Relaxed structures from a DFT study of gaseous SiMe2(iPr); name: isopropyldimethylsilicon

They can include metastable forms and fragments. An ion may have rearranged or come apart. Learned potentials proposed many of the starting structures.

The neutral form of SiMe2(iPr) (5 C, 13 H and 1 Si atoms, doublet), relaxed in ωB97X-D3(BJ):
19
pbc="F F F"
Si 0.398 0.249 1.057
C 2.018 -0.469 0.422
H 2.019 -1.57 0.456
H 2.867 -0.111 1.025
H 2.193 -0.16 -0.623
C 0.494 2.128 1.049
H 1.264 2.49 1.748
H -0.468 2.58 1.339
H 0.755 2.498 0.042
C -0.97 0.23 -1.428
C -1.057 -0.344 -0.004
C -1.157 -1.875 -0.028
H -0.961 1.331 -1.429
H -1.828 -0.096 -2.041
H -0.054 -0.111 -1.94
H -1.97 0.057 0.473
H -1.246 -2.294 0.987
H -2.032 -2.211 -0.611
H -0.264 -2.323 -0.495

The cation of SiMe2(iPr) (5 C, 13 H and 1 Si atoms, charge +1, singlet), relaxed in ωB97X-D3(BJ):
19
pbc="F F F"
Si 0.507 0.432 0.534
C 2.076 -0.498 0.462
H 2.016 -1.37 1.138
H 2.95 0.111 0.734
H 2.218 -0.908 -0.554
C 0.52 2.168 1.099
H 0.871 2.2 2.147
H -0.468 2.647 1.038
H 1.252 2.749 0.512
C -1.167 0.256 -1.519
C -1.038 -0.337 -0.083
C -1.043 -1.872 -0.082
H -1.2 1.358 -1.528
H -2.107 -0.102 -1.967
H -0.348 -0.078 -2.178
H -1.876 0.053 0.521
H -0.978 -2.286 0.935
H -1.976 -2.242 -0.534
H -0.208 -2.28 -0.674

The anion of SiMe2(iPr) (5 C, 13 H and 1 Si atoms, charge -1, singlet), relaxed in ωB97X-D3(BJ):
19
pbc="F F F"
Si 1.056 0.252 -0.592
C 1.878 0.532 1.153
H 2.275 -0.406 1.58
H 1.17 0.971 1.885
H 2.734 1.226 1.056
C 0.4 2.072 -0.83
H -0.211 2.414 0.032
H -0.211 2.176 -1.744
H 1.253 2.767 -0.935
C -1.652 -0.633 -1.106
C -0.617 -0.564 0.02
C -0.378 -1.956 0.61
H -1.894 0.37 -1.496
H -2.603 -1.106 -0.782
H -1.258 -1.223 -1.954
H -1.019 0.089 0.822
H 0.307 -1.918 1.474
H -1.317 -2.443 0.949
H 0.087 -2.618 -0.143

The neutral form of SiMe(iPr) (4 C, 10 H and 1 Si atoms, singlet), relaxed in ωB97X-D3(BJ):
15
pbc="F F F"
Si -0.142 -1.353 -0.74
C -1.865 -1.554 0.02
H -2.353 -0.609 0.31
H -1.686 -2.117 0.96
H -2.554 -2.157 -0.589
C 1.966 0.259 0.365
C 0.442 0.17 0.243
C -0.119 1.345 -0.584
H 2.376 -0.567 0.969
H 2.444 0.204 -0.627
H 2.282 1.206 0.836
H -0.02 0.197 1.245
H 0.235 1.31 -1.631
H -1.221 1.356 -0.606
H 0.214 2.312 -0.17

The cation of SiMe(iPr) (4 C, 10 H and 1 Si atoms, charge +1, doublet), relaxed in ωB97X-D3(BJ):
15
pbc="F F F"
Si -0.319 -1.396 -0.192
C -1.574 -1.091 1.125
H -1.677 -0.01 1.31
H -2.552 -1.529 0.876
H -1.205 -1.579 2.046
C -0.215 0.546 -1.41
C 0.936 -0.126 -0.583
C 1.514 0.726 0.544
H -0.619 1.431 -0.9
H 0.11 0.794 -2.43
H -1.12 -0.115 -1.6
H 1.713 -0.506 -1.26
H 1.97 1.635 0.122
H 0.742 1.04 1.264
H 2.296 0.18 1.089

The anion of SiMe(iPr) (4 C, 10 H and 1 Si atoms, charge -1, doublet), relaxed in ωB97X-D3(BJ):
15
pbc="F F F"
Si 0.904 -0.853 1.147
C 2.214 -0.979 -0.304
H 1.808 -1.479 -1.204
H 2.574 0.021 -0.615
H 3.093 -1.562 0.022
C -1.384 0.908 1.24
C -0.296 0.438 0.272
C -0.93 -0.102 -1.015
H -2.068 1.656 0.788
H -0.944 1.35 2.149
H -2.001 0.051 1.57
H 0.33 1.314 0.003
H -1.616 0.63 -1.493
H -1.517 -1.015 -0.8
H -0.167 -0.377 -1.761
